Relaxed structures: amorphous Fe57B35Zr8

A learned potential made each cell by melting and quenching, and DFT then relaxed it at 0 K.

A cell of the glass, with its volume free (B34Fe56Zr8), relaxed in r2SCAN:
98
Lattice="10.0525 0 0 0 10.0525 0 0 0 10.0525" pbc="T T T"
Fe 5.123 0.407 0.287
Fe 8.851 2.556 0.288
B 7.231 4.365 0.375
Fe 9.086 7.447 0.426
B 7.084 6.15 0.46
Fe 5.189 7.412 0.472
Fe 3.606 2.701 0.619
Fe 6.004 2.747 0.57
B 0.219 5.513 0.693
B 6.659 8.826 0.839
Zr 2.728 5.196 1.117
Zr 0.198 0.088 1.425
B 0.961 7 1.378
Fe 2.695 8.047 1.372
B 8.195 8.866 1.615
Fe 2.912 0.627 1.671
B 1.804 2.334 1.663
Fe 5.826 5.166 1.697
Fe 8.513 5.347 1.764
Fe 7.391 0.721 1.886
Fe 0.285 3.609 1.881
B 4.653 3.653 2.104
B 4.354 6.932 2.201
Fe 4.758 9.119 2.242
Fe 7.466 3.253 2.275
B 9.12 2.057 2.449
Fe 5.192 1.651 2.547
B 0.485 5.662 2.454
Zr 6.802 7.252 2.908
Fe 9.746 7.787 2.887
Fe 3.144 2.76 3.182
B 8.393 9.261 3.294
Fe 4.132 5.343 3.418
B 7.46 4.939 3.499
Fe 2.354 9.212 3.514
Fe 0.941 1.826 3.569
Fe 1.808 6.849 3.584
B 3.838 0.532 3.659
B 6.792 1.983 3.765
Fe 8.657 1.035 4.137
Fe 5.848 3.859 4.069
Fe 9.237 5.839 4.099
Fe 8.816 3.476 4.209
Fe 1.363 4.414 4.157
Fe 4.192 7.684 4.181
Zr 6.176 9.822 4.476
B 3.762 3.874 4.711
B 2.512 1.044 4.846
Fe 4.542 1.849 5.13
B 5.218 6.029 5.142
Fe 8.242 8.137 5.175
B 6.068 7.519 5.312
Zr 0.535 9.535 5.344
Fe 3.046 5.659 5.506
B 2.432 7.777 5.47
Fe 3.592 9.521 5.748
Fe 0.274 2.303 5.823
B 9.709 4.57 5.859
Fe 2.634 2.916 5.988
Fe 0.547 6.689 5.951
Zr 7.142 2.372 6.13
Fe 4.958 4.245 6.317
Zr 7.432 5.688 6.261
B 5.21 0.615 6.612
Fe 8.339 0.087 6.708
Fe 4.336 7.277 6.681
Fe 1.406 4.606 6.988
Fe 6.406 8.724 7.027
Fe 2.463 0.915 7.287
B 4.869 2.353 7.271
B 2.343 6.485 7.288
B 9.638 5.418 7.458
Fe 1.776 8.497 7.465
Fe 9.151 7.918 7.599
B 1.246 2.612 7.73
Fe 9.316 3.264 7.754
Fe 0.106 0.645 8.237
Fe 4.217 9.463 8.225
Fe 6.254 0.961 8.262
B 8.233 1.515 8.368
Fe 3.159 3.268 8.357
B 5.232 7.629 8.453
Fe 7.065 3.301 8.586
B 2.606 5.279 8.611
Zr 5.191 5.136 8.914
Fe 7.191 7.316 8.919
B 4.825 2.255 9.012
Fe 0.92 6.644 9.033
Fe 3.284 7.25 9.031
B 0.223 8.772 9.129
Fe 8.576 5.349 9.182
B 6.097 9.022 9.186
B 3.381 1.127 9.312
Fe 0.866 4.149 9.307
Fe 8.152 9.645 9.46
Fe 2.175 9.511 9.585
Fe 1.49 1.886 9.724
B 7.278 1.39 9.923

A cell of the glass, with its volume free (B36Fe58Zr8), relaxed in r2SCAN:
102
Lattice="10.1588 0 0 0 10.1588 0 0 0 10.1588" pbc="T T T"
B 2.427 0.613 0.031
Fe 4.986 6.398 0.342
Fe 4.689 0.509 0.467
Fe 9.194 8.736 0.462
B 5 2.77 0.634
Fe 0.416 1.64 0.65
B 2.777 5.881 0.666
Fe 1.35 4.289 0.768
Fe 6.6 4.66 0.826
Fe 8.932 3.561 0.891
Fe 2.88 2.234 1.133
Fe 0.839 6.797 1.136
Fe 8.708 5.987 1.454
B 3.37 7.08 1.682
Fe 4.424 8.781 1.904
Zr 1.454 9.262 1.95
Zr 6.902 8.096 2.101
B 4.562 1.962 2.246
Fe 6.457 2.681 2.239
Zr 8.655 0.705 2.437
B 10.138 2.927 2.385
Zr 4.154 4.398 2.381
B 9.427 7.995 2.376
B 1.792 3.505 2.6
Fe 2.132 5.828 2.771
Fe 5.871 0.429 3.045
Fe 1.234 1.517 2.967
Fe 3.452 0.461 3.128
Fe 0.148 4.84 3.105
Fe 6.449 5.518 3.098
B 0.567 7.205 3.223
B 2.989 2.447 3.282
Fe 8.232 3.84 3.416
Fe 4.432 6.893 3.43
B 2.396 7.403 3.936
B 3.482 8.727 3.891
B 6.121 3.696 4.11
B 5.218 8.759 4.053
B 0.267 0.383 4.279
Fe 9.551 8.761 4.324
Fe 4.666 2.317 4.42
Zr 8.579 6.425 4.47
Fe 7.211 1.879 4.589
Fe 9.833 2.426 4.625
B 3.003 5.84 4.636
Fe 2.139 3.924 4.67
Fe 7.141 9.406 4.737
B 8.805 0.519 4.93
Fe 1.693 9.052 4.983
B 6.878 4.833 5.144
Fe 1.029 6.47 5.104
Fe 1.954 1.402 5.25
B 0.053 4.501 5.202
Fe 4.723 4.921 5.237
Fe 6.05 7.074 5.277
Fe 3.973 0.057 5.461
B 5.67 1.229 5.945
Fe 3.692 7.498 5.94
Fe 8.45 3.588 6.243
B 10.039 7.919 6.152
Fe 6.143 3.224 6.427
Fe 0.019 10.129 6.485
Fe 2.387 5.416 6.693
Fe 5.784 9.399 6.708
Fe 7.744 0.887 6.771
Fe 0.763 3.167 6.781
Fe 7.852 8.027 6.761
B 2.235 9.95 6.841
Zr 3.563 2.871 6.991
Fe 6.979 5.626 7.046
Fe 1.695 7.905 7.303
B 1.51 1.277 7.408
Zr 9.767 5.708 7.386
B 3.758 8.991 7.371
Fe 4.519 5.486 7.654
B 7.373 2.607 7.998
Fe 5.657 1.285 8.102
Fe 5.615 7.516 8.154
Fe 9.602 8.254 8.174
B 1.763 4.259 8.294
B 8.995 10.157 8.281
Fe 3.332 0.545 8.363
Fe 9.344 2.031 8.439
B 5.035 9.495 8.711
Fe 5.707 3.591 8.858
Fe 8.035 4.345 8.927
B 6.215 5.569 9.009
Fe 0.833 10.114 9.032
Fe 1.814 2.399 9.058
Fe 1.539 6.138 9.107
B 0.171 3.752 9.166
Fe 7.197 9.606 9.218
B 4.039 2.244 9.402
Fe 7.582 7.052 9.43
Fe 3.495 4.292 9.67
B 9.675 6.88 9.682
B 0.793 8.121 9.671
Zr 3.175 8.231 9.669
B 9.812 5.213 9.93
B 8.95 0.544 9.998
Fe 7.273 2.002 10.113
B 5.555 8.544 10.12

A cell of the glass, with its volume free (B34Fe56Zr8), relaxed in r2SCAN:
98
Lattice="10.0479 0 0 0 10.0479 0 0 0 10.0479" pbc="T T T"
Fe 2.801 1.946 0.076
Fe 9.098 9.591 0.117
Fe 0.094 1.775 0.305
B 2.188 8.116 0.25
Zr 5.739 2.353 0.448
Fe 7.864 7.424 0.519
Fe 8.487 3.585 0.82
Fe 3.967 7.112 1.1
B 0.849 9.063 1.231
B 4.82 5.027 1.347
B 7.793 5.524 1.265
B 6.094 6.429 1.415
B 4.359 0.773 1.634
Fe 9.861 5.679 1.614
Fe 2.845 9.52 1.595
Fe 7.964 0.894 1.667
Zr 6.074 8.992 1.741
Fe 2.736 4.907 1.908
Fe 1.542 7.228 2.19
Fe 0.766 3.45 2.295
Fe 6.502 4.388 2.31
Fe 0.261 0.781 2.446
B 9.161 2.411 2.371
B 7.482 2.707 2.382
Fe 9.193 8.471 2.422
B 4.63 3.968 2.79
Fe 7.444 6.679 3.019
B 1.321 9.194 3.049
Zr 2.728 1.758 3.131
Fe 4.924 6.234 3.186
B 4.36 9.959 3.172
B 9.553 6.673 3.474
Zr 5.759 1.766 3.625
B 7.696 9.731 3.62
B 2.84 6.358 3.719
Fe 3.237 8.41 3.692
Fe 1.049 5.407 3.902
Fe 8.416 1.62 4.138
Zr 8.545 4.215 4.098
B 1.371 3.517 4.205
Fe 3.309 4.399 4.224
Fe 5.804 8.587 4.303
Fe 9.752 9.814 4.598
Fe 5.822 4.432 4.742
Fe 0.906 7.819 4.688
B 1.849 9.792 4.68
B 6.279 6.55 4.857
Fe 8.249 7.899 4.869
B 9.687 6.229 5.171
Fe 3.824 0.156 5.35
Fe 4.186 6.895 5.401
B 7.011 2.565 5.556
B 1.867 4.132 5.698
Zr 0.95 1.888 5.846
B 2.654 8.37 5.803
Zr 7.058 0.112 6.072
Fe 2.068 6.127 6.093
B 8.632 2.408 6.209
Fe 7.85 6.132 6.265
Fe 5.009 2.16 6.416
Fe 3.871 4.244 6.477
Fe 10.042 4.632 6.468
B 5.7 5.564 6.461
B 9.324 9.057 6.516
Fe 6.042 7.64 6.688
Fe 1.331 9.573 6.741
Fe 7.493 4.041 6.885
Fe 9.936 7.119 6.997
Fe 3.967 8.819 7.42
Fe 3.101 1.155 7.739
Fe 7.039 1.946 7.819
Fe 1.984 3.783 7.839
Fe 9.29 0.691 7.946
B 5.25 0.698 7.994
B 1.124 5.729 8.003
B 6.433 6.012 8.003
Fe 4.154 6.134 8
Fe 5.598 4.027 8.105
Fe 1.946 7.721 8.066
Fe 7.981 8.235 8.077
B 5.907 9.117 8.057
Fe 9.417 3.001 8.213
B 0.001 8.821 8.202
B 3.947 2.871 8.251
B 1.169 1.884 8.477
Zr 8.816 5.537 8.922
B 7.463 3.452 9.053
B 3.597 7.719 9.253
Fe 1.494 9.945 9.337
Fe 6.918 0.075 9.376
Fe 5.726 7.537 9.374
B 8.127 1.794 9.615
Fe 3.768 4.319 9.717
Fe 4.276 9.807 9.688
Fe 2.092 6.05 9.819
Fe 6.304 5.122 9.914
Fe 0.207 7.577 9.858
Fe 1.046 3.932 10.033

A cell of the glass, with its volume free (B36Fe58Zr8), relaxed in r2SCAN:
102
Lattice="10.1502 0 0 0 10.1502 0 0 0 10.1502" pbc="T T T"
Fe 5.834 9.211 0.162
Fe 3.067 5.858 0.269
Fe 0.887 2.463 0.404
Fe 7.335 5.618 0.394
B 3.758 7.929 0.513
B 9.248 5.33 0.628
Fe 3.054 3.209 0.807
B 5.116 4.772 0.834
Fe 5.499 6.945 0.841
Fe 8.667 3.325 1.019
B 8.816 9.117 1.092
Fe 0.826 4.71 1.228
Zr 6.987 1.148 1.508
Fe 1.893 8.191 1.469
Fe 9.558 0.857 1.609
B 6.784 3.969 1.605
Fe 9.756 7.204 1.551
Fe 1.949 0.65 1.796
B 3.702 9.149 1.815
Fe 5.051 3.054 2.004
Fe 4.374 0.811 2.123
B 1.687 6.267 2.11
B 0.247 9.223 2.094
B 1.638 3.119 2.312
Fe 7.492 7.381 2.321
Fe 3.284 4.733 2.516
Fe 3.82 7.187 2.474
Fe 8.459 5.019 2.744
Fe 5.783 5.438 2.822
Fe 5.731 8.942 2.787
Fe 9.876 2.709 3.022
Fe 8.473 9.32 3.132
Fe 7.232 2.966 3.43
B 8.573 1.131 3.607
Fe 2.892 2.184 3.634
B 2.081 7.001 3.616
B 5.288 1.916 3.664
Fe 0.548 0.387 3.93
Fe 0.201 7.892 3.858
B 7.24 6.148 4.069
Zr 1.085 4.83 4.192
B 5.056 7.687 4.239
Fe 6.672 0.483 4.39
Fe 4.742 3.832 4.396
Zr 2.964 9.214 4.362
B 8.983 3.909 4.533
Fe 3.674 6.119 4.546
B 5.732 6.133 4.94
Fe 7.168 8.024 4.873
Fe 8.986 6.168 5.022
B 6.134 2.371 5.185
B 5.317 9.278 5.236
Fe 7.036 4.418 5.333
B 2.337 1.238 5.534
Fe 4.445 1.222 5.525
Fe 8.17 2.134 5.522
Fe 0.566 2.428 5.534
B 0.773 8.857 5.538
Fe 8.938 9.962 5.523
Fe 1.584 6.896 5.843
Fe 2.917 3.182 5.917
B 2.889 5.253 6.189
Fe 4.483 7.629 6.195
B 5.11 3.189 6.345
Fe 4.913 5.217 6.548
Fe 9.343 4.038 6.564
Fe 0.874 0.305 6.674
B 10.058 5.976 6.73
Fe 9.529 7.976 6.773
B 4.39 9.585 6.816
Fe 1.33 4.628 7.301
Fe 2.241 8.596 7.368
Zr 6.843 9.114 7.398
Fe 6.182 1.871 7.492
Fe 9.039 1.604 7.649
Zr 7.677 5.868 7.613
Fe 3.056 0.796 7.681
B 6.049 3.969 7.678
B 5.472 6.857 7.666
B 9.204 9.758 7.67
B 7.681 3.305 7.76
Fe 3.108 6.32 7.983
Fe 1.121 2.387 8.153
B 4.965 0.162 8.423
Zr 3.672 3.477 8.399
Fe 4.401 8.235 8.646
Fe 9.42 3.888 9.04
Fe 5.25 5.472 9.058
Zr 0.476 6.564 9.056
B 6.339 7.294 9.095
B 6.432 0.755 9.211
B 7.715 2.035 9.198
Fe 8.291 0.008 9.513
B 1.514 4.266 9.466
B 2.448 7.898 9.483
Zr 0.727 9.849 9.49
B 2.511 1.533 9.735
B 9.321 1.757 9.839
Fe 6.29 3.386 9.758
Fe 8.184 7.826 9.784
Fe 4.667 1.568 9.972
Fe 3.333 9.821 10.012
